Relaxed structures from a DFT study of Nb at the Σ13 (510)[001] symmetric tilt grain boundary in bcc Mo

They can include metastable forms and reference structures, such as a clean host or a free molecule. Learned potentials proposed many of the starting structures, and made any amorphous part.

A slab (125 Mo and 1 Nb atoms), relaxed in r2SCAN with the first 18 atoms held:
126
Lattice="4.7262 8.0329 0 -4.7262 8.0329 0 0 0 38.15" pbc="T T F"
Mo -0.001 0.581 16.855
Mo -1.576 8.614 16.855
Mo 1.574 8.614 16.855
Mo -0.001 3.778 17.191
Mo -1.576 11.811 17.191
Mo 1.574 11.811 17.191
Mo -3.152 6.834 18.464
Mo -0.001 6.834 18.464
Mo 3.15 6.834 18.464
Mo -3.152 9.975 18.459
Mo -0.001 9.975 18.459
Mo 3.15 9.975 18.459
Mo -0.001 3.777 19.731
Mo -1.576 11.81 19.731
Mo 1.574 11.81 19.731
Mo -0.001 0.579 20.065
Mo -1.576 8.612 20.065
Mo 1.574 8.612 20.065
Mo -1.577 4.216 6.505
Mo 1.574 4.218 6.505
Mo -0.002 12.25 6.505
Mo -1.576 7.395 7.108
Mo 1.574 7.391 7.107
Mo -0.003 15.427 7.108
Mo -0.002 2.525 7.527
Mo -1.577 10.558 7.527
Mo 1.574 10.558 7.527
Mo -3.152 5.576 8.118
Mo -0.002 5.576 8.118
Mo 3.149 5.576 8.118
Mo -3.152 8.631 8.733
Mo -0.002 8.631 8.733
Mo 3.149 8.631 8.733
Mo -1.577 3.688 9.407
Mo 1.574 3.688 9.407
Mo -0.001 11.721 9.407
Mo -1.577 6.792 10.054
Mo 1.574 6.792 10.054
Mo -0.002 14.825 10.054
Mo -0.001 1.838 10.616
Mo -1.577 9.871 10.616
Mo 1.574 9.871 10.616
Mo -0.002 4.945 11.225
Mo -1.577 12.978 11.225
Mo 1.574 12.978 11.225
Mo -3.152 8.027 11.87
Mo -0.001 8.027 11.87
Mo 3.149 8.027 11.87
Mo -1.577 3.086 12.463
Mo 1.574 3.086 12.464
Mo -0.001 11.119 12.463
Mo -1.577 6.179 13.14
Mo 1.574 6.179 13.14
Mo -0.001 14.212 13.14
Mo -0.001 1.226 13.718
Mo -1.577 9.259 13.718
Mo 1.574 9.259 13.719
Mo -0.001 4.348 14.279
Mo -1.577 12.381 14.279
Mo 1.574 12.381 14.279
Mo -3.152 7.411 15.007
Mo -0.001 7.411 15.007
Mo 3.149 7.411 15.007
Mo -3.152 10.495 15.478
Mo -0.001 10.495 15.478
Mo 3.15 10.495 15.478
Mo -1.576 5.631 16.269
Mo 1.574 5.631 16.269
Mo -0.001 13.665 16.269
Mo -1.576 5.63 20.657
Mo 1.574 5.63 20.657
Mo -0.001 13.663 20.657
Mo -3.152 10.499 21.435
Mo -0.001 10.498 21.438
Mo 3.15 10.498 21.438
Mo -3.152 7.412 21.911
Mo -0.001 7.411 21.909
Mo 3.15 7.411 21.909
Mo -0.001 4.349 22.641
Mo -1.577 12.382 22.641
Mo 1.574 12.382 22.638
Mo 0 1.228 23.199
Mo -1.577 9.26 23.199
Mo 1.574 9.26 23.198
Mo -1.577 6.185 23.795
Mo 1.574 6.184 23.797
Mo -0.001 14.218 23.795
Mo -1.575 3.097 24.467
Mo 1.574 3.095 24.46
Mo -0.003 11.13 24.467
Mo -3.152 8.032 25.041
Mo -0.002 8.03 25.033
Mo 3.15 8.03 25.033
Mo -0.002 4.949 25.681
Mo -1.576 12.982 25.681
Mo 1.574 12.985 25.677
Mo 0 1.854 26.298
Mo -1.578 9.886 26.298
Mo 1.574 9.891 26.301
Mo -1.576 6.796 26.909
Mo 1.574 6.803 26.914
Mo -0.002 14.829 26.909
Mo -1.575 3.699 27.548
Mo 1.574 3.702 27.539
Mo -0.003 11.732 27.548
Mo -3.152 8.653 28.137
Mo -0.002 8.651 28.104
Mo 3.15 8.651 28.104
Mo -3.152 5.544 28.744
Mo 0.001 5.554 28.743
Mo 3.147 5.554 28.743
Mo -0.008 2.466 29.422
Mo -1.57 10.499 29.422
Mo 1.574 10.487 29.438
Mo -1.564 7.415 30.016
Mo 1.574 7.431 30.037
Mo -0.014 15.448 30.016
Mo -1.565 4.385 30.632
Mo 1.574 4.395 30.619
Mo -0.013 12.418 30.632
Mo -0.032 9.283 31.041
Mo 3.179 9.287 31.041
Nb -3.152 9.191 31.21
Mo -3.152 6.094 31.643
Mo 0 6.074 31.653
Mo 3.149 6.074 31.653

A slab (125 Mo and 1 Nb atoms), relaxed in r2SCAN with the first 18 atoms held:
126
Lattice="4.7262 8.0329 0 -4.7262 8.0329 0 0 0 38.15" pbc="T T F"
Mo -0.001 0.581 16.855
Mo -1.576 8.614 16.855
Mo 1.574 8.614 16.855
Mo -0.001 3.778 17.191
Mo -1.576 11.811 17.191
Mo 1.574 11.811 17.191
Mo -3.152 6.834 18.464
Mo -0.001 6.834 18.464
Mo 3.15 6.834 18.464
Mo -3.152 9.975 18.459
Mo -0.001 9.975 18.459
Mo 3.15 9.975 18.459
Mo -0.001 3.777 19.731
Mo -1.576 11.81 19.731
Mo 1.574 11.81 19.731
Mo -0.001 0.579 20.065
Mo -1.576 8.612 20.065
Mo 1.574 8.612 20.065
Mo -1.577 4.216 6.505
Mo 1.574 4.217 6.505
Mo -0.002 12.249 6.505
Mo -1.576 7.395 7.108
Mo 1.574 7.391 7.107
Mo -0.003 15.427 7.108
Mo -0.002 2.525 7.527
Mo -1.577 10.558 7.527
Mo 1.574 10.558 7.527
Mo -3.152 5.576 8.118
Mo -0.002 5.576 8.118
Mo 3.149 5.576 8.119
Mo -3.152 8.631 8.733
Mo -0.002 8.631 8.733
Mo 3.149 8.631 8.733
Mo -1.577 3.688 9.407
Mo 1.574 3.688 9.407
Mo -0.001 11.721 9.407
Mo -1.577 6.792 10.054
Mo 1.574 6.792 10.054
Mo -0.002 14.825 10.054
Mo -0.002 1.838 10.616
Mo -1.577 9.871 10.616
Mo 1.574 9.871 10.616
Mo -0.001 4.945 11.226
Mo -1.577 12.978 11.226
Mo 1.574 12.978 11.225
Mo -3.152 8.027 11.87
Mo -0.001 8.027 11.87
Mo 3.149 8.027 11.87
Mo -1.577 3.086 12.463
Mo 1.574 3.086 12.464
Mo -0.001 11.119 12.463
Mo -1.577 6.179 13.14
Mo 1.574 6.179 13.14
Mo -0.001 14.212 13.14
Mo -0.001 1.226 13.719
Mo -1.577 9.259 13.718
Mo 1.574 9.259 13.719
Mo -0.001 4.348 14.279
Mo -1.577 12.381 14.279
Mo 1.574 12.381 14.279
Mo -3.152 7.411 15.007
Mo -0.001 7.411 15.007
Mo 3.15 7.411 15.007
Mo -3.152 10.494 15.478
Mo -0.001 10.494 15.478
Mo 3.15 10.494 15.478
Mo -1.576 5.631 16.269
Mo 1.574 5.631 16.269
Mo -0.001 13.664 16.268
Mo -1.577 5.629 20.657
Mo 1.575 5.629 20.657
Mo -0.001 13.663 20.656
Mo -3.152 10.498 21.437
Mo -0.001 10.499 21.438
Mo 3.15 10.498 21.438
Mo -3.152 7.411 21.91
Mo -0.001 7.411 21.909
Mo 3.15 7.411 21.91
Mo -0.001 4.349 22.641
Mo -1.577 12.381 22.64
Mo 1.574 12.381 22.64
Mo -0.001 1.228 23.198
Mo -1.577 9.26 23.2
Mo 1.574 9.26 23.2
Mo -1.576 6.185 23.797
Mo 1.574 6.185 23.797
Mo -0.001 14.217 23.796
Mo -1.577 3.097 24.464
Mo 1.574 3.097 24.464
Mo -0.001 11.131 24.466
Mo -3.151 8.029 25.037
Mo -0.001 8.029 25.032
Mo 3.148 8.029 25.037
Mo -0.001 4.951 25.683
Mo -1.577 12.982 25.68
Mo 1.574 12.982 25.68
Mo -0.001 1.86 26.302
Mo -1.577 9.891 26.302
Mo 1.574 9.891 26.302
Mo -1.575 6.798 26.911
Mo 1.572 6.799 26.911
Mo -0.002 14.834 26.915
Mo -1.577 3.704 27.541
Mo 1.574 3.704 27.54
Mo -0.002 11.737 27.547
Mo -0.001 8.649 28.102
Mo -3.151 8.65 28.108
Mo 3.148 8.65 28.108
Mo -3.152 5.552 28.744
Mo 3.149 5.552 28.744
Mo -0.001 5.553 28.768
Mo -0.002 2.457 29.438
Mo -1.581 10.5 29.433
Mo 1.578 10.499 29.433
Mo -1.583 7.438 30.019
Mo 1.58 7.438 30.02
Mo -0.002 15.472 30.035
Mo -1.591 4.38 30.615
Mo 1.588 4.38 30.615
Mo -0.002 12.424 30.629
Mo -0.004 9.251 31.047
Mo -3.159 9.256 31.056
Mo 3.156 9.26 31.056
Mo -3.154 6.07 31.65
Mo 3.151 6.068 31.651
Nb -0.001 6.151 31.764

A slab (125 Mo and 1 Nb atoms), relaxed in r2SCAN with the first 18 atoms held:
126
Lattice="4.7262 8.0329 0 -4.7262 8.0329 0 0 0 38.15" pbc="T T F"
Mo -0.001 0.581 16.855
Mo -1.576 8.614 16.855
Mo 1.574 8.614 16.855
Mo -0.001 3.778 17.191
Mo -1.576 11.811 17.191
Mo 1.574 11.811 17.191
Mo -3.152 6.834 18.464
Mo -0.001 6.834 18.464
Mo 3.15 6.834 18.464
Mo -3.152 9.975 18.459
Mo -0.001 9.975 18.459
Mo 3.15 9.975 18.459
Mo -0.001 3.777 19.731
Mo -1.576 11.81 19.731
Mo 1.574 11.81 19.731
Mo -0.001 0.579 20.065
Mo -1.576 8.612 20.065
Mo 1.574 8.612 20.065
Mo -1.575 4.217 6.505
Mo 1.576 4.216 6.505
Mo 0 12.249 6.505
Mo -1.575 7.393 7.108
Mo 1.576 7.394 7.108
Mo 0.001 15.426 7.108
Mo 0 2.525 7.527
Mo -1.575 10.558 7.527
Mo 1.576 10.558 7.527
Mo -3.151 5.576 8.119
Mo 0 5.576 8.118
Mo 3.151 5.576 8.118
Mo -3.151 8.631 8.733
Mo 0 8.631 8.733
Mo 3.151 8.631 8.733
Mo -1.575 3.688 9.407
Mo 1.575 3.688 9.407
Mo 0 11.721 9.407
Mo -1.575 6.792 10.054
Mo 1.575 6.792 10.054
Mo 0 14.825 10.054
Mo 0 1.838 10.616
Mo -1.575 9.871 10.616
Mo 1.575 9.871 10.616
Mo 0 4.945 11.226
Mo -1.575 12.978 11.226
Mo 1.575 12.978 11.226
Mo -3.151 8.027 11.87
Mo 0 8.027 11.87
Mo 3.151 8.027 11.87
Mo -1.576 3.086 12.464
Mo 1.575 3.086 12.464
Mo 0 11.119 12.464
Mo -1.576 6.179 13.14
Mo 1.575 6.179 13.14
Mo 0 14.212 13.14
Mo -0.001 1.226 13.719
Mo -1.576 9.259 13.719
Mo 1.575 9.259 13.719
Mo 0 4.348 14.279
Mo -1.576 12.381 14.279
Mo 1.575 12.381 14.279
Mo -3.151 7.411 15.007
Mo 0 7.411 15.007
Mo 3.15 7.411 15.007
Mo -3.151 10.495 15.478
Mo -0.001 10.495 15.478
Mo 3.15 10.495 15.478
Mo -1.576 5.632 16.269
Mo 1.575 5.631 16.269
Mo -0.001 13.665 16.269
Mo -1.576 5.631 20.657
Mo 1.575 5.631 20.657
Mo -0.001 13.664 20.657
Mo -3.151 10.5 21.437
Mo 0 10.5 21.438
Mo 3.15 10.5 21.437
Mo -3.151 7.413 21.908
Mo 0 7.413 21.91
Mo 3.15 7.414 21.91
Mo 0.001 4.353 22.64
Mo -1.576 12.386 22.64
Mo 1.575 12.384 22.639
Mo 0 1.231 23.198
Mo -1.576 9.264 23.198
Mo 1.575 9.264 23.199
Mo -1.576 6.189 23.797
Mo 1.575 6.189 23.796
Mo 0.001 14.222 23.797
Mo -1.575 3.102 24.465
Mo 1.576 3.102 24.461
Mo 0 11.135 24.465
Mo -3.15 8.038 25.034
Mo 0.001 8.034 25.037
Mo 3.151 8.034 25.037
Mo 0.003 4.952 25.68
Mo -1.578 12.985 25.68
Mo 1.576 12.991 25.677
Mo 0 1.86 26.299
Mo -1.574 9.893 26.299
Mo 1.576 9.9 26.302
Mo -1.569 6.799 26.913
Mo 1.576 6.813 26.916
Mo -0.005 14.832 26.913
Mo -1.578 3.71 27.543
Mo 1.576 3.722 27.549
Mo 0.004 11.743 27.543
Mo -3.15 8.661 28.109
Mo 0.008 8.664 28.115
Mo 3.144 8.664 28.114
Mo -3.15 5.549 28.747
Mo 0.009 5.56 28.742
Mo 3.144 5.559 28.742
Mo -0.008 2.469 29.413
Mo -1.566 10.502 29.413
Mo 1.576 10.491 29.448
Mo -1.555 7.432 30.001
Mo -0.018 15.464 30.001
Mo 1.576 7.411 30.051
Mo -1.561 4.406 30.619
Mo -0.013 12.439 30.619
Nb 1.576 4.342 30.743
Mo -3.15 9.04 31.121
Mo -0.111 9.361 31.06
Mo 3.264 9.36 31.06
Mo -3.15 6.19 31.648
Mo -0.051 6.149 31.667
Mo 3.203 6.149 31.666

A slab (126 Mo and 1 Nb atoms), relaxed in r2SCAN with the first 18 atoms held:
127
Lattice="4.7262 8.0329 0 -4.7262 8.0329 0 0 0 38.15" pbc="T T F"
Mo -0.001 0.581 16.855
Mo -1.576 8.614 16.855
Mo 1.574 8.614 16.855
Mo -0.001 3.778 17.191
Mo -1.576 11.811 17.191
Mo 1.574 11.811 17.191
Mo -3.152 6.834 18.464
Mo -0.001 6.834 18.464
Mo 3.15 6.834 18.464
Mo -3.152 9.975 18.459
Mo -0.001 9.975 18.459
Mo 3.15 9.975 18.459
Mo -0.001 3.777 19.731
Mo -1.576 11.81 19.731
Mo 1.574 11.81 19.731
Mo -0.001 0.579 20.065
Mo -1.576 8.612 20.065
Mo 1.574 8.612 20.065
Mo -1.582 4.223 6.505
Mo 1.569 4.222 6.505
Mo -0.007 12.256 6.505
Mo -1.582 7.398 7.107
Mo 1.569 7.4 7.108
Mo -0.006 15.432 7.108
Mo -0.006 2.531 7.527
Mo -1.582 10.564 7.527
Mo 1.569 10.564 7.527
Mo -3.157 5.582 8.118
Mo -0.006 5.582 8.118
Mo 3.144 5.582 8.118
Mo -3.157 8.636 8.733
Mo -0.006 8.636 8.733
Mo 3.145 8.636 8.733
Mo -1.581 3.694 9.406
Mo 1.57 3.694 9.406
Mo -0.006 11.727 9.406
Mo -1.581 6.797 10.054
Mo 1.57 6.798 10.054
Mo -0.005 14.83 10.054
Mo -0.005 1.843 10.616
Mo -1.581 9.876 10.616
Mo 1.57 9.876 10.616
Mo -0.005 4.95 11.225
Mo -1.581 12.983 11.225
Mo 1.57 12.983 11.226
Mo -3.155 8.031 11.87
Mo -0.005 8.031 11.87
Mo 3.146 8.031 11.87
Mo -1.58 3.09 12.464
Mo 1.571 3.09 12.463
Mo -0.004 11.123 12.463
Mo -1.579 6.182 13.14
Mo 1.572 6.182 13.14
Mo -0.004 14.215 13.14
Mo -0.003 1.229 13.719
Mo -1.579 9.262 13.718
Mo 1.572 9.262 13.718
Mo -0.004 4.351 14.279
Mo -1.579 12.384 14.279
Mo 1.572 12.384 14.279
Mo -3.153 7.413 15.007
Mo -0.002 7.413 15.007
Mo 3.148 7.413 15.007
Mo -3.153 10.496 15.478
Mo -0.002 10.496 15.478
Mo 3.148 10.496 15.478
Mo -1.577 5.632 16.269
Mo 1.573 5.632 16.269
Mo -0.002 13.666 16.269
Mo -1.579 5.63 20.656
Mo 1.571 5.63 20.656
Mo -0.004 13.663 20.661
Mo -3.156 10.498 21.436
Mo -0.006 10.499 21.437
Mo 3.144 10.498 21.436
Mo -3.157 7.411 21.91
Mo -0.006 7.412 21.911
Mo 3.144 7.411 21.91
Mo -0.01 4.351 22.642
Mo -1.586 12.382 22.638
Mo 1.566 12.382 22.638
Mo -0.01 1.228 23.196
Mo -1.585 9.26 23.199
Mo 1.565 9.26 23.199
Mo -1.586 6.185 23.794
Mo 1.563 6.185 23.794
Mo -0.012 14.22 23.802
Mo -1.588 3.098 24.462
Mo 1.561 3.099 24.462
Mo -0.013 11.131 24.464
Mo -3.163 8.033 25.041
Mo -0.014 8.031 25.04
Mo 3.135 8.033 25.041
Mo -0.016 4.952 25.684
Mo -1.591 12.982 25.677
Mo 1.559 12.982 25.677
Mo -0.017 1.853 26.287
Mo -1.592 9.891 26.302
Mo 1.559 9.891 26.302
Mo -1.594 6.805 26.912
Mo 1.558 6.805 26.912
Mo -0.018 14.829 26.921
Mo -1.608 3.711 27.543
Mo 1.57 3.711 27.543
Mo -0.019 11.736 27.539
Mo -0.02 8.65 28.114
Mo -3.165 8.652 28.122
Mo 3.126 8.652 28.122
Mo -3.174 5.547 28.738
Mo 3.133 5.547 28.738
Mo -0.021 5.563 28.75
Mo -0.021 2.467 29.361
Mo -1.581 10.5 29.432
Mo 1.538 10.5 29.432
Mo -1.596 7.427 30.044
Mo 1.552 7.427 30.044
Mo -0.022 15.464 30.028
Mo -1.595 4.326 30.637
Mo 1.55 4.326 30.638
Mo -0.022 12.46 30.617
Mo -0.022 9.205 31.071
Mo -3.236 9.312 31.131
Mo 3.191 9.311 31.131
Mo -0.025 6.118 31.666
Mo -3.156 6.16 31.65
Mo 3.109 6.16 31.65
Nb -0.023 3.018 32.319

A slab (125 Mo and 1 Nb atoms), relaxed in r2SCAN with the first 18 atoms held:
126
Lattice="4.7262 8.0329 0 -4.7262 8.0329 0 0 0 38.15" pbc="T T F"
Mo -0.001 0.581 16.855
Mo -1.576 8.614 16.855
Mo 1.574 8.614 16.855
Mo -0.001 3.778 17.191
Mo -1.576 11.811 17.191
Mo 1.574 11.811 17.191
Mo -3.152 6.834 18.464
Mo -0.001 6.834 18.464
Mo 3.15 6.834 18.464
Mo -3.152 9.975 18.459
Mo -0.001 9.975 18.459
Mo 3.15 9.975 18.459
Mo -0.001 3.777 19.731
Mo -1.576 11.81 19.731
Mo 1.574 11.81 19.731
Mo -0.001 0.579 20.065
Mo -1.576 8.612 20.065
Mo 1.574 8.612 20.065
Mo -1.576 4.221 6.505
Mo 1.575 4.221 6.505
Mo 0 12.254 6.505
Mo -1.575 7.398 7.108
Mo 1.575 7.397 7.108
Mo -0.001 15.431 7.108
Mo 0 2.529 7.527
Mo -1.576 10.562 7.527
Mo 1.575 10.562 7.527
Mo -3.151 5.58 8.118
Mo 0 5.58 8.118
Mo 3.15 5.58 8.118
Mo -3.151 8.634 8.733
Mo 0 8.634 8.733
Mo 3.15 8.634 8.733
Mo -1.576 3.692 9.407
Mo 1.575 3.692 9.407
Mo 0 11.725 9.406
Mo -1.576 6.795 10.054
Mo 1.575 6.795 10.054
Mo 0 14.828 10.054
Mo 0 1.841 10.616
Mo -1.576 9.874 10.616
Mo 1.575 9.874 10.616
Mo -0.001 4.948 11.225
Mo -1.576 12.981 11.225
Mo 1.575 12.981 11.225
Mo -3.151 8.029 11.87
Mo -0.001 8.029 11.87
Mo 3.15 8.029 11.87
Mo -1.576 3.088 12.464
Mo 1.575 3.088 12.464
Mo -0.001 11.121 12.463
Mo -1.576 6.181 13.14
Mo 1.575 6.181 13.14
Mo -0.001 14.214 13.14
Mo -0.001 1.228 13.718
Mo -1.576 9.261 13.718
Mo 1.575 9.261 13.719
Mo -0.001 4.35 14.279
Mo -1.576 12.383 14.279
Mo 1.575 12.383 14.279
Mo -3.151 7.412 15.007
Mo -0.001 7.412 15.007
Mo 3.15 7.412 15.007
Mo -3.152 10.495 15.478
Mo -0.001 10.495 15.478
Mo 3.15 10.495 15.478
Mo -1.576 5.632 16.269
Mo 1.575 5.632 16.269
Mo -0.001 13.665 16.269
Mo -1.577 5.63 20.658
Mo 1.574 5.63 20.658
Mo -0.001 13.663 20.657
Mo -3.152 10.499 21.438
Mo -0.001 10.499 21.438
Mo 3.15 10.499 21.438
Mo -3.152 7.411 21.909
Mo -0.001 7.411 21.911
Mo 3.149 7.411 21.909
Mo -0.002 4.348 22.639
Mo -1.578 12.381 22.641
Mo 1.575 12.381 22.641
Mo -0.001 1.226 23.199
Mo -1.577 9.26 23.198
Mo 1.574 9.26 23.198
Mo -1.577 6.185 23.799
Mo 1.574 6.185 23.799
Mo -0.002 14.217 23.797
Mo -1.576 3.096 24.465
Mo 1.573 3.096 24.465
Mo -0.002 11.131 24.465
Mo -3.153 8.028 25.031
Mo -0.002 8.029 25.037
Mo 3.149 8.028 25.031
Mo -0.002 4.945 25.679
Mo -1.579 12.982 25.682
Mo 1.575 12.982 25.682
Mo -0.002 1.851 26.302
Mo -1.578 9.891 26.3
Mo 1.574 9.891 26.3
Mo -1.577 6.804 26.915
Mo 1.573 6.804 26.915
Mo -0.002 14.828 26.913
Mo -1.579 3.71 27.542
Mo 1.575 3.71 27.542
Mo -0.002 11.734 27.544
Mo -3.143 8.641 28.102
Mo 3.14 8.641 28.102
Mo -0.002 8.656 28.11
Mo -3.152 5.548 28.748
Mo 3.148 5.548 28.747
Mo -0.002 5.553 28.744
Mo -1.574 10.489 29.437
Mo 1.57 10.489 29.436
Nb -0.002 2.467 29.462
Mo -1.57 7.432 30.03
Mo 1.566 7.432 30.029
Mo -0.002 15.464 30.029
Mo -0.002 12.417 30.623
Mo -1.594 4.417 30.653
Mo 1.589 4.417 30.653
Mo -3.107 9.146 31.093
Mo 3.103 9.145 31.093
Mo -0.001 9.355 31.054
Mo -3.167 6.088 31.661
Mo -0.002 6.069 31.666
Mo 3.161 6.089 31.661

A slab (125 Mo and 1 Nb atoms), relaxed in r2SCAN with the first 18 atoms held:
126
Lattice="4.7262 8.0329 0 -4.7262 8.0329 0 0 0 38.15" pbc="T T F"
Mo -0.001 0.581 16.855
Mo -1.576 8.614 16.855
Mo 1.574 8.614 16.855
Mo -0.001 3.778 17.191
Mo -1.576 11.811 17.191
Mo 1.574 11.811 17.191
Mo -3.152 6.834 18.464
Mo -0.001 6.834 18.464
Mo 3.15 6.834 18.464
Mo -3.152 9.975 18.459
Mo -0.001 9.975 18.459
Mo 3.15 9.975 18.459
Mo -0.001 3.777 19.731
Mo -1.576 11.81 19.731
Mo 1.574 11.81 19.731
Mo -0.001 0.579 20.065
Mo -1.576 8.612 20.065
Mo 1.574 8.612 20.065
Mo -1.578 4.219 6.503
Mo 1.572 4.219 6.503
Mo -0.003 12.252 6.503
Mo -1.578 7.397 7.106
Mo 1.574 7.397 7.106
Mo -0.002 15.428 7.106
Mo -0.003 2.528 7.525
Mo -1.579 10.561 7.525
Mo 1.573 10.561 7.526
Mo -3.153 5.579 8.117
Mo -0.002 5.579 8.117
Mo 3.149 5.579 8.117
Mo -3.153 8.633 8.732
Mo -0.002 8.633 8.732
Mo 3.148 8.633 8.732
Mo -1.577 3.691 9.405
Mo 1.573 3.691 9.405
Mo -0.002 11.724 9.405
Mo -1.577 6.795 10.053
Mo 1.573 6.795 10.053
Mo -0.002 14.828 10.053
Mo -0.002 1.84 10.615
Mo -1.577 9.873 10.615
Mo 1.574 9.873 10.615
Mo -0.002 4.947 11.224
Mo -1.577 12.98 11.224
Mo 1.574 12.98 11.224
Mo -3.152 8.029 11.869
Mo -0.002 8.029 11.869
Mo 3.149 8.029 11.869
Mo -1.577 3.088 12.463
Mo 1.574 3.088 12.463
Mo -0.002 11.12 12.463
Mo -1.577 6.18 13.139
Mo 1.574 6.18 13.139
Mo -0.001 14.213 13.139
Mo -0.001 1.228 13.718
Mo -1.577 9.26 13.718
Mo 1.574 9.26 13.718
Mo -0.002 4.349 14.279
Mo -1.577 12.382 14.279
Mo 1.574 12.382 14.279
Mo -3.152 7.412 15.007
Mo -0.001 7.412 15.006
Mo 3.149 7.412 15.006
Mo -3.152 10.495 15.478
Mo -0.001 10.495 15.478
Mo 3.15 10.495 15.478
Mo -1.577 5.632 16.268
Mo 1.574 5.631 16.268
Mo -0.001 13.665 16.268
Mo -1.576 5.63 20.657
Mo 1.574 5.631 20.657
Mo -0.001 13.663 20.657
Mo -3.152 10.499 21.436
Mo -0.001 10.499 21.439
Mo 3.15 10.499 21.439
Mo -3.152 7.412 21.912
Mo -0.001 7.412 21.911
Mo 3.149 7.412 21.911
Mo -0.001 4.352 22.642
Mo -1.577 12.385 22.642
Mo 1.574 12.382 22.64
Mo -0.001 1.228 23.199
Mo -1.577 9.261 23.199
Mo 1.574 9.262 23.198
Mo -1.578 6.187 23.797
Mo 1.574 6.186 23.796
Mo 0 14.22 23.797
Mo -1.576 3.099 24.468
Mo 1.574 3.098 24.458
Mo -0.001 11.132 24.468
Mo -3.152 8.033 25.042
Mo -0.001 8.032 25.04
Mo 3.149 8.032 25.04
Mo 0.002 4.951 25.683
Mo -1.579 12.984 25.683
Mo 1.574 12.989 25.68
Mo -0.004 1.855 26.3
Mo -1.574 9.888 26.3
Mo 1.574 9.894 26.299
Mo -1.572 6.797 26.915
Mo 1.574 6.812 26.918
Mo -0.005 14.83 26.915
Mo -1.579 3.71 27.545
Mo 1.574 3.713 27.527
Mo 0.002 11.743 27.545
Mo -3.152 8.649 28.122
Mo -0.001 8.663 28.121
Mo 3.149 8.664 28.121
Mo 0.008 5.542 28.751
Mo 3.14 5.542 28.751
Mo -3.152 5.551 28.758
Mo 0 2.468 29.408
Mo -1.578 10.501 29.408
Mo 1.574 10.493 29.444
Mo -1.56 7.424 30.021
Mo -0.017 15.457 30.021
Nb 1.574 7.421 30.083
Mo -1.557 4.369 30.622
Mo -0.021 12.402 30.622
Mo 1.574 4.381 30.67
Mo -3.152 9.04 31.129
Mo -0.165 9.408 31.078
Mo 3.313 9.408 31.078
Mo -0.059 5.989 31.695
Mo 3.207 5.989 31.695
Mo -3.152 6.233 31.65
